Relaxed crystal structures

HfMo2 (Fd-3m), relaxed in r2SCAN+rVV10:
{"group": "Fd-3m", "origin": 2, "cell": {"a": 7.531}, "sites": [["Hf", "8a", 0.125, 0.125, 0.125], ["Mo", "16d", 0.5, 0.5, 0.5]]}

HfMo2 (P63/mmc), relaxed in r2SCAN+rVV10:
{"group": "P6_3/mmc", "cell": {"a": 5.363, "c": 8.582}, "sites": [["Hf", "4f", "1/3", "2/3", 0.06], ["Mo", "2a", 0, 0, 0], ["Mo", "6h", 0.8303, 0.6606, 0.25]]}

Hf2V3Co (R-3m), relaxed in r2SCAN+rVV10:
{"group": "R-3m", "cell": {"a": 5.077, "c": 12.338}, "sites": [["Hf", "6c", 0, 0, 0.3743], ["V", "9d", 0.5, 0, 0.5], ["Co", "3a", 0, 0, 0]]}

LaHfRh (P4/nmm), relaxed in r2SCAN+rVV10:
{"group": "P4/nmm", "origin": 2, "cell": {"a": 4.643, "c": 6.667}, "sites": [["La", "2c", 0.25, 0.25, 0.382], ["Hf", "2a", 0.75, 0.25, 0], ["Rh", "2c", 0.25, 0.25, 0.8039]]}

YHfRh (P4/nmm), relaxed in r2SCAN+rVV10:
{"group": "P4/nmm", "origin": 2, "cell": {"a": 4.531, "c": 6.64}, "sites": [["Y", "2c", 0.25, 0.25, 0.3698], ["Hf", "2a", 0.75, 0.25, 0], ["Rh", "2c", 0.25, 0.25, 0.7928]]}

CaHfPt (P4/nmm), relaxed in r2SCAN+rVV10:
{"group": "P4/nmm", "origin": 2, "cell": {"a": 4.614, "c": 6.996}, "sites": [["Ca", "2c", 0.25, 0.25, 0.3727], ["Hf", "2a", 0.75, 0.25, 0], ["Pt", "2c", 0.25, 0.25, 0.8112]]}

Hf2MoCr3 (R-3m), relaxed in r2SCAN+rVV10:
{"group": "R-3m", "cell": {"a": 5.086, "c": 12.513}, "sites": [["Hf", "6c", 0, 0, 0.3758], ["Mo", "3a", 0, 0, 0], ["Cr", "9d", 0.5, 0, 0.5]]}

Hf2MoCr3 (R-3m), relaxed in optB88-vdW:
{"group": "R-3m", "cell": {"a": 5.07, "c": 12.558}, "sites": [["Hf", "6c", 0, 0, 0.3762], ["Mo", "3a", 0, 0, 0], ["Cr", "9d", 0.5, 0, 0.5]]}

LaHfRh (Pnma), relaxed in r2SCAN+rVV10:
{"group": "Pnma", "cell": {"a": 7.903, "b": 4.711, "c": 7.551}, "sites": [["La", "4c", 0.0475, 0.25, 0.1571], ["Hf", "4c", 0.1349, 0.25, 0.5804], ["Rh", "4c", 0.3083, 0.25, 0.897]]}
